Relaxed crystal structures

K2NaAlO3 (C2/m), relaxed in r2SCAN:
{"group": "C2/m", "cell": {"a": 6.08, "b": 10.387, "c": 7.068, "beta": 103.82}, "sites": [["Na", "4g", 0, 0.234, 0], ["K", "4h", 0, 0.2947, 0.5], ["K", "4i", 0.3497, 0, 0.1408], ["Al", "4i", 0.1212, 0, 0.6766], ["O", "4i", 0.1813, 0, 0.437], ["O", "8j", 0.2774, 0.3612, 0.1908]]}

K2NaAlO3 (Cmme), relaxed in r2SCAN:
{"group": "Cmme", "cell": {"a": 10.965, "b": 5.885, "c": 6.581}, "sites": [["K", "4a", 0.25, 0, 0], ["K", "4g", 0, 0.25, 0.649], ["Na", "4b", 0.25, 0, 0.5], ["Al", "4g", 0, 0.25, 0.1579], ["O", "4c", 0, 0, 0], ["O", "8n", 0.135, 0.25, 0.3034]]}

K4NaAlS4 (I222), relaxed in r2SCAN:
{"group": "I222", "cell": {"a": 6.763, "b": 12.553, "c": 6.596}, "sites": [["Al", "2a", 0, 0, 0], ["Na", "2c", 0, 0, 0.5], ["S", "8k", 0.1925, 0.104, 0.2038], ["K", "8k", 0.1571, 0.3531, 0.2483]]}

K4NaAlO4 (I222), relaxed in r2SCAN:
{"group": "I222", "cell": {"a": 5.827, "b": 10.31, "c": 5.722}, "sites": [["Al", "2a", 0, 0, 0], ["Na", "2c", 0, 0, 0.5], ["O", "8k", 0.1782, 0.0962, 0.1886], ["K", "8k", 0.1242, 0.346, 0.2546]]}

K5AlO4 (I222), relaxed in r2SCAN:
{"group": "I222", "cell": {"a": 5.848, "b": 10.09, "c": 6.493}, "sites": [["Al", "2a", 0, 0, 0], ["K", "2c", 0, 0, 0.5], ["O", "8k", 0.1797, 0.0995, 0.1632], ["K", "8k", 0.119, 0.3453, 0.2819]]}

K3SrAlO4 (C2), relaxed in PBE:
{"group": "I2", "cell": {"a": 6.569, "b": 9.985, "c": 6.171, "beta": 102.49}, "sites": [["Al", "2a", 0, 0, 0], ["Sr", "2b", 0, 0.9729, 0.5], ["O", "4c", 0.1545, 0.0885, 0.2345], ["O", "4c", 0.8322, 0.8953, 0.1329], ["K", "4c", 0.0547, 0.3478, 0.2742], ["K", "2a", 0, 0.6796, 0]]}

K4NaAlO4 (I-4), relaxed in r2SCAN:
{"group": "I-4", "cell": {"a": 7.603, "c": 5.999}, "sites": [["Al", "2a", 0, 0, 0], ["Na", "2d", 0, 0.5, 0.75], ["O", "8g", 0.1971, 0.0268, 0.1622], ["K", "8g", 0.2503, 0.3527, 0.0865]]}

K4NaAlO4 (I-4), relaxed in PBE:
{"group": "I-4", "cell": {"a": 7.742, "c": 6.152}, "sites": [["K", "8g", 0.1568, 0.253, 0.67], ["Na", "2a", 0, 0, 0], ["Al", "2c", 0, 0.5, 0.25], ["O", "8g", 0.0224, 0.3039, 0.0887]]}

K3Na2AlO4 (P42/nnm), relaxed in PBE:
{"group": "P4_2/nnm", "origin": 1, "cell": {"a": 5.621, "c": 11.73}, "sites": [["Al", "2a", 0, 0, 0], ["K", "2b", 0, 0, 0.5], ["Na", "4c", 0, 0.5, 0], ["K", "4f", 0.75, 0.75, 0.75], ["O", "8m", 0.19, 0.19, 0.0858]]}

K3Na2AlO4 (P1), relaxed in r2SCAN:
{"group": "P1", "cell": {"a": 5.778, "b": 6.276, "c": 5.721, "alpha": 67.03, "beta": 95.47, "gamma": 63.93}, "sites": [["Al", "1a", 0, 0, 0], ["Na", "1a", 0.0253, -0.0258, 0.5158], ["O", "1a", 0.0282, 0.237, 0.0851], ["O", "1a", 0.9435, 0.7887, 0.2743], ["O", "1a", 0.7277, 0.1564, 0.7006], ["O", "1a", 0.3064, 0.8142, 0.9359], ["Na", "1a", 0.7603, 0.6861, 0.9885], ["K", "1a", 0.2326, 0.3023, 0.6568], ["K", "1a", 0.5671, 0.6717, 0.4625], ["K", "1a", 0.4676, 0.3071, 0.168]]}

K4NaAlS4 (I-4), relaxed in PBE:
{"group": "I-4", "cell": {"a": 9.336, "c": 6.827}, "sites": [["Al", "2a", 0, 0, 0], ["Na", "2d", 0, 0.5, 0.75], ["S", "8g", 0.1953, 0.067, 0.1821], ["K", "8g", 0.273, 0.3844, 0.1447]]}

K5AlS4 (I-4), relaxed in r2SCAN:
{"group": "I-4", "cell": {"a": 9.701, "c": 6.695}, "sites": [["Al", "2a", 0, 0, 0], ["K", "2d", 0, 0.5, 0.75], ["S", "8g", 0.1792, 0.0815, 0.1861], ["K", "8g", 0.2868, 0.3806, 0.1592]]}

K4NaAlO4 (Pban), relaxed in r2SCAN:
{"group": "Pban", "origin": 1, "cell": {"a": 5.829, "b": 10.37, "c": 5.724}, "sites": [["Al", "2a", 0, 0, 0], ["Na", "2d", 0, 0, 0.5], ["O", "8m", 0.1781, 0.0952, 0.1895], ["K", "8m", 0.1251, 0.3453, 0.2374]]}
